Relaxed structures: amorphous Si61Al39 oxynitride with 26% N

A learned potential made each cell by melting and quenching, and DFT then relaxed it at 0 K.

A cell of the glass, with its volume free (Al16N16O46Si23), relaxed in r2SCAN+rVV10:
101
Lattice="10.5534 0 0 0 10.5534 0 0 0 10.5534" pbc="T T T"
Al 6.916 3.258 0.08
N 4.466 5.828 0.08
Al 1.795 10.212 0.153
Al 9.604 5.483 0.399
O 0.166 10.526 0.425
N 3.143 0.752 0.637
O 2.056 7.286 0.627
Si 7.179 0.437 0.72
Si 3.188 2.448 0.704
O 1.867 3.326 1.014
Si 3.733 6.955 0.986
Al 6.232 8.105 1.025
N 6.199 1.734 1.107
O 8.503 6.59 1.133
N 4.464 8.546 1.103
Si 0.369 3.031 1.411
O 7.039 4.328 1.447
O 8.563 0.809 1.524
Si 3.697 9.982 1.619
O 6.909 9.651 1.7
O 10.11 4.43 1.809
Si 10.134 0.381 1.851
O 2.149 9.387 1.927
O 4.066 2.913 1.989
Si 7.521 5.703 2.068
O 6.361 6.83 2.441
Si 5.183 1.877 2.496
N 0.277 1.77 2.556
O 3.328 6.662 2.605
Al 1.802 7.704 2.588
O 4.378 0.31 2.857
O 0.066 7.061 2.918
N 9.86 9.743 3.003
Al 7.989 9.993 3.139
Al 10.237 5.242 3.475
O 8.408 5.456 3.453
O 1.3 4.655 3.674
Si 9.702 8.245 3.73
O 8.007 8.269 3.739
N 5.215 2.204 4.148
Al 0.844 1.412 4.295
Al 6.707 7.029 4.347
O 2.24 7.898 4.336
O 7.588 0.497 4.477
Al 3.654 6.734 4.465
Al 3.627 0.901 4.581
O 3.699 4.735 4.579
O 1.93 0.035 4.692
O 6.257 5.224 4.707
O 2.288 2.458 4.776
O 5.169 7.931 4.83
O 7.909 2.96 4.887
Si 2.21 4.123 4.863
Al 5.203 3.851 4.975
Al 7.967 4.725 5.21
O 9.837 4.678 5.262
N 10.242 8.156 5.327
O 10.067 1.353 5.412
Si 8.489 1.558 5.428
Al 1.42 9.019 5.45
Al 6.024 1.329 5.627
N 4.788 0.03 5.704
O 7.919 6.7 5.658
O 3.673 6.589 6.22
Si 4.795 8.998 6.156
N 1.681 4.801 6.404
Si 9.171 7.42 6.429
O 5.5 2.94 6.511
O 3.117 8.947 6.638
Si 0.015 4.74 6.764
N 7.548 1.27 6.92
O 7.767 4.354 7.069
Si 2.826 5.793 7.295
O 0.809 9.212 7.346
N 9.741 6.108 7.434
O 5.771 8.63 7.419
N 8.562 8.507 7.675
Al 6.74 3.073 7.76
O 10.281 3.478 7.821
Si 2.282 8.664 8
O 3.82 4.858 8.113
Si 8.273 5.486 8.174
O 6.99 6.439 8.182
N 2.14 7.008 8.353
Si 6.975 8.041 8.382
Si 9.982 9.171 8.37
Si 8.098 0.83 8.502
O 9.606 0.183 8.569
N 7.99 2.381 9.189
Si 9.444 3.29 9.228
O 5.953 3.889 9.244
O 2.499 9.507 9.303
Si 4.437 4.56 9.574
N 8.631 4.732 9.637
O 0.067 8.23 9.579
O 7.231 0.051 9.683
Si 1.194 6.999 9.775
O 3.73 3.126 9.917
O 6.8 8.17 9.956
O 0.528 5.619 10.107
O 10.246 2.703 10.499

A cell of the glass, with its volume free (Al16N16O46Si23), relaxed in r2SCAN+rVV10:
101
Lattice="10.5376 0 0 0 10.5376 0 0 0 10.5376" pbc="T T T"
O 3.837 0.174 0.199
Si 5.25 1.075 0.22
Si 0.826 8.141 0.277
Si 5.99 8.989 0.397
O 7.346 8.044 0.567
N 6.576 0.052 0.655
Si 4.151 5.802 0.819
O 3.099 4.573 1.063
N 10.097 8.861 1.123
N 5.014 2.389 1.327
Al 3.15 9.323 1.293
N 7.217 4.26 1.378
O 4.754 8.632 1.38
O 1.914 7.69 1.516
Al 0.945 4.216 1.584
Si 8.633 8.026 1.562
Al 8.155 0.24 1.687
O 8.886 6.49 1.974
Si 6.417 2.893 2.098
Al 3.526 3.193 2.062
O 9.734 3.807 2.282
Si 8.521 4.937 2.322
O 4.721 6.148 2.284
N 9.881 0.566 2.437
N 7.636 1.795 2.445
O 1.822 2.95 2.475
O 0.85 5.655 2.54
Si 0.36 9.787 2.529
N 2.093 10.144 2.638
O 8.053 9.129 2.673
Si 1.327 7.095 2.977
Al 9.623 2.202 3.152
N 0.305 8.337 3.576
O 3.734 4.062 3.801
O 8.018 5.073 3.846
Al 4.011 5.859 3.819
O 5.939 2.687 3.893
O 3.417 1.636 4.011
Si 2.837 0.073 4.106
Si 7.232 1.637 4.104
O 2.535 6.862 4.051
Al 2.145 2.93 4.28
Al 7.953 9.15 4.434
O 0.466 2.487 4.525
O 4.082 9.648 4.488
O 6.835 0.056 4.577
O 7.283 7.539 4.737
N 8.566 2.227 4.753
Si 8.223 6.14 5.062
Al 4.593 2.813 5.218
Si 10.487 8.193 5.253
O 4.492 6.497 5.39
N 9.844 6.605 5.402
O 1.937 0.219 5.526
O 9.32 9.313 5.48
Al 5.356 10.149 5.527
Si 9.838 2.579 5.705
O 2.881 3.105 5.984
Al 2.702 6.971 6.007
O 9.817 4.1 6.127
O 4.992 1.149 6.246
Al 6.019 6.995 6.207
N 1.357 8.292 6.253
N 1.696 5.455 6.404
N 7.369 5.688 6.376
Si 0.005 5.492 6.509
N 5.609 3.541 6.613
O 9.969 1.457 6.801
N 5.833 8.854 6.751
Si 1.744 9.803 6.834
Si 2.33 4.1 7.207
Si 6.469 4.73 7.388
Al 5.442 2.125 7.645
O 3.571 7.483 7.657
O 1.12 3.291 7.93
O 5.607 6.095 7.867
O 3.208 9.939 7.87
O 9.96 5.663 7.994
Si 4.561 8.779 7.981
O 0.756 10.337 8.063
Si 9.792 0.647 8.154
Al 7.257 9.068 8.24
O 3.425 4.516 8.293
O 8.371 10.447 8.255
O 8.435 7.814 8.399
Al 4.084 6.052 8.745
O 6.967 4.03 8.844
Si 9.284 6.632 9.044
O 5.337 1.547 9.206
N 5.636 8.871 9.259
O 10.024 1.706 9.364
Si 0.806 2.718 9.426
Al 2.515 0.159 9.469
O 2.062 1.764 9.753
O 0.137 7.105 9.831
O 8.308 5.789 10.054
O 3.476 6.751 10.235
Si 6.996 4.856 10.279
O 1.916 9.266 10.321
O 5.439 5.373 10.37
O 0.565 3.878 10.483

A cell of the glass, with its volume free (Al14N16O45Si24), relaxed in r2SCAN+rVV10:
99
Lattice="10.5172 0 0 0 10.5172 0 0 0 10.5172" pbc="T T T"
N 5.038 4.793 0.159
Si 6.061 8.376 0.528
O 5.976 2.058 0.65
O 5.641 10.054 0.6
Si 6.271 3.706 0.667
Si 3.411 4.408 0.84
O 4.706 7.638 0.894
O 0.031 7.15 1.174
O 0.004 0.868 1.25
N 2.684 6.054 1.254
O 7.232 8.208 1.644
Si 6.172 0.762 1.657
O 8.805 3.179 1.763
Al 9.156 1.52 2.013
N 3.692 3.272 2.023
Al 8.931 7.55 2.033
O 7.663 0.603 2.093
O 2.483 0.018 2.198
Si 1.306 6.708 2.203
O 6.507 3.868 2.367
Al 3.895 7.248 2.39
N 8.042 6.019 2.474
Al 3.225 1.56 2.615
O 9.614 8.993 2.641
Si 8.178 4.368 2.654
O 5.048 0.646 2.883
N 2.239 7.912 2.9
O 4.976 5.925 3.112
Al 6.492 7.004 3.054
Al 4.885 4.125 3.249
O 5.191 8.431 3.213
O 0.587 5.694 3.273
Si 2.258 9.506 3.438
O 9.717 1.297 3.741
Al 9.911 10.005 3.955
O 2.482 1.735 4.15
N 9.001 4.103 4.128
Si 4.988 9.79 4.111
Si 9.998 5.49 4.481
O 1.011 9.746 4.604
O 4.672 3.19 4.675
O 6.985 7.364 4.721
N 3.439 9.726 4.658
Si 9.078 2.494 4.751
O 9.519 7.045 4.765
O 7.631 1.881 5.045
O 8.66 9.47 5.109
Si 3.269 2.575 5.244
O 6.056 10.108 5.227
O 2.314 3.882 5.483
Si 8.35 7.894 5.497
Al 7.522 0.298 5.743
O 6.828 4.886 5.895
O 10.463 5.129 5.976
Al 2.262 9.818 6.022
O 9.99 2.54 6.076
Al 6.377 6.54 6.25
O 4.764 7.037 6.399
N 3.535 1.735 6.732
O 2.284 6.08 6.858
Si 10.089 3.894 6.966
Si 2.324 4.483 6.967
N 7.782 7.524 7.041
O 8.423 0.272 7.197
O 2.72 8.468 7.207
Si 7.026 4.22 7.338
Si 3.493 7.032 7.326
O 1.521 10.477 7.482
O 6.153 2.868 7.568
O 3.81 4.166 7.642
Si 4.544 2.71 7.694
N 1.008 3.857 7.85
N 8.653 4.135 7.899
O 6.271 5.426 8.241
Al 2.599 1.136 8.332
Si 7.919 7.501 8.725
Al 2.011 9.151 8.735
Si 8.167 10.505 8.72
O 6.574 0.107 8.898
N 3.835 6.634 8.985
O 4.26 1.929 9.12
O 8.667 8.935 9.22
O 3.425 10.134 9.213
O 1.447 7.352 9.417
Al 5.002 0.351 9.544
Si 1.069 3.428 9.491
Si 8.888 4.756 9.522
Si 5.382 6.084 9.489
N 9.07 6.475 9.482
O 9.158 0.886 9.632
N 1.34 1.753 9.59
N 6.423 7.509 9.616
O 0.606 9.563 9.858
N 2.323 4.436 10.024
Si 2.491 6.187 9.963
Al 10.317 7.823 10
O 10.186 3.997 10.133
Si 0.185 0.661 10.202
O 7.538 4.223 10.323

A cell of the glass, with its volume free (Al16N16O46Si23), relaxed in r2SCAN+rVV10:
101
Lattice="10.8494 0 0 0 10.8494 0 0 0 10.8494" pbc="T T T"
Al 10.074 2.781 0.009
Al 5.047 10.728 0.155
O 3.132 5.795 0.407
O 10.301 1.011 0.834
N 0.601 3.734 0.882
Si 4.173 4.655 0.867
Si 1.981 2.691 1.028
N 0.993 9.567 1.27
O 3.313 3.444 1.538
O 0.747 6.477 1.46
O 5.978 10.543 1.517
O 5.244 5.394 1.785
Si 0.483 0.25 1.941
O 1.643 1.397 2.009
Si 0.557 4.97 2.138
Si 0.714 7.997 2.078
O 10.057 8.169 2.599
O 9.917 4.797 2.787
O 3.865 9.329 2.904
Al 5.169 10.545 3.041
O 10.434 10.723 3.23
O 1.642 4.724 3.315
Si 5.062 5.675 3.346
O 1.63 7.986 3.417
O 4.831 1.341 3.458
O 3.858 6.714 3.615
O 8.13 9.216 3.696
Si 9.727 9.305 3.683
O 4.411 4.256 3.939
O 6.451 6.039 3.94
Si 3.219 8.203 3.854
Si 9.563 4.696 4.368
Al 4.853 2.571 4.591
Al 2.719 4.463 4.638
N 8.044 4.041 4.746
N 5.807 9.928 4.703
Si 7.159 8.972 4.954
O 10.656 3.68 5.108
O 9.669 6.147 5.051
O 8.325 1.117 5.224
O 10.352 8.989 5.166
O 2.831 0.464 5.444
Al 7.002 5.435 5.489
N 3.063 8.605 5.484
Si 7.915 2.619 5.565
O 7.276 7.46 5.634
O 6.27 2.248 5.738
Al 4.09 10.092 5.698
N 3.474 2.943 5.804
Al 6.751 0.379 5.926
Al 1.288 8.593 5.862
O 7.903 9.762 6.228
O 5.535 4.883 6.316
N 2.816 5.307 6.326
Si 2.553 1.646 6.511
O 0.768 7.058 6.632
Si 10.69 3.283 6.696
Si 4.128 4.281 6.781
Al 9.893 6.344 6.773
Al 9.67 9.542 6.81
N 0.872 1.99 6.926
O 5.207 10.785 6.912
O 0.687 9.644 7.12
N 8.961 2.847 7.175
N 8.024 5.676 7.268
Si 1.589 5.783 7.331
Si 7.558 7.312 7.258
N 0.063 4.84 7.531
O 6.146 7.914 7.778
N 9.074 7.996 7.768
O 9.781 0.184 7.872
Al 0.943 0.325 7.911
O 7.285 0.81 7.931
N 2.781 0.822 8.029
Si 8.748 1.421 8.125
O 4.297 3.65 8.265
Al 8.303 4.246 8.392
Al 5.736 0.225 8.487
O 6.936 3.357 8.95
N 1.887 5.92 8.991
Si 5.407 3.127 9.341
Si 5.903 8.036 9.371
Al 0.11 5.344 9.481
Si 3.231 1.147 9.584
Si 8.953 7.89 9.553
O 5.752 9.679 9.637
N 5.003 1.452 9.682
O 9.208 1.582 9.718
O 4.534 7.243 9.677
O 0.798 10.545 9.677
O 9.587 4.114 9.757
O 9.987 6.734 9.927
O 7.351 7.496 9.934
Si 2.958 6.779 9.986
O 9.146 9.337 10.224
Al 9.966 10.813 10.231
O 2.259 2.263 10.319
O 2.195 8.173 10.297
O 5.115 4.033 10.607
Si 1.91 9.704 10.681
N 3.269 10.658 10.654

A cell of the glass, with its volume free (Al14N16O45Si24), relaxed in r2SCAN+rVV10:
99
Lattice="10.603 0 0 0 10.603 0 0 0 10.603" pbc="T T T"
O 4.46 3.556 0.021
O 4.161 7.765 0.174
O 0.22 9.084 0.232
O 0.869 3.665 0.317
Al 8.749 8.891 0.364
Si 9.256 6.3 0.534
N 4.657 10.409 0.625
N 6.274 5.354 0.829
O 0.223 6.238 1.006
Si 5.032 4.311 1.332
Al 6.457 9.986 1.31
O 8.326 7.259 1.499
O 10.391 1.509 1.609
Al 1.211 2.513 1.59
O 8.261 10.368 1.569
Al 4.178 8.628 1.66
O 2.865 1.796 1.787
Si 4.06 0.753 1.919
Al 6.606 6.825 1.888
O 3.812 5.089 2.052
N 5.937 8.524 2.247
Si 9.172 0.886 2.438
O 5.675 0.877 2.541
O 5.614 3.339 2.511
Al 0.284 5.319 2.646
O 9.3 4.606 2.794
O 3.326 7.545 2.76
O 3.618 10.098 2.904
N 8.075 2.13 3.052
O 0.978 3.574 3.101
Si 6.377 2.157 3.33
Si 3.939 6.14 3.298
N 5.722 6.318 3.634
O 0.508 6.67 3.614
O 9.942 10.571 3.558
Si 8.65 3.596 3.866
Al 5.915 8.241 4.039
O 1.827 9.299 4.392
O 7.518 4.521 4.565
N 3.017 5.794 4.609
Si 3.467 9.711 4.562
Si 0.554 10.435 4.609
Si 0.634 2.984 4.658
Al 1.723 7.171 4.677
O 7.515 8.516 4.667
N 1.316 1.386 4.774
O 6.106 2.196 4.907
Si 6.427 5.582 4.988
N 9.579 3.036 5.223
N 4.548 8.574 5.16
N 3.476 3.032 5.54
O 1.19 4.123 5.647
N 3.774 0.278 5.747
Si 2.773 4.564 5.726
Si 2.708 1.566 5.849
O 10.477 9.706 5.855
Al 5.164 3.01 6.128
O 5.5 4.787 6.089
O 6.839 6.669 6.231
Si 7.614 8.238 6.246
N 1.182 7.334 6.41
Al 4.886 9.563 6.734
Si 10.587 8.406 6.79
Si 9.33 2.664 6.948
O 9.056 7.853 6.863
O 9.939 1.142 7.139
O 3.01 5.241 7.17
N 6.728 9.304 7.192
O 2.014 1.495 7.325
O 7.756 2.567 7.451
Al 5.786 5.847 7.568
Al 1.897 6.396 7.753
N 5.142 2.979 8.017
Si 0.612 1.643 8.053
N 10.506 3.21 8.222
O 4.685 6.939 8.251
O 0.356 8.945 8.312
N 4.234 9.499 8.542
Si 6.606 2.391 8.621
O 6.928 5.287 8.706
Al 7.274 9.841 8.82
O 2.432 3.627 8.961
O 0.76 5.692 9.034
O 6.227 0.763 9.07
Si 3.876 2.991 9.209
O 2.295 7.512 9.153
Si 3.915 7.955 9.222
O 0.731 0.777 9.428
Si 0.899 4.072 9.354
O 3.598 1.42 9.479
Si 10.568 9.98 9.48
O 8.948 10.133 9.451
Si 4.563 0.162 9.566
O 9.392 7.391 9.925
O 7.099 3.041 10.018
Al 0.679 7.339 10.048
Si 7.198 4.685 10.166
O 7.007 9.081 10.41
O 8.756 4.901 10.59
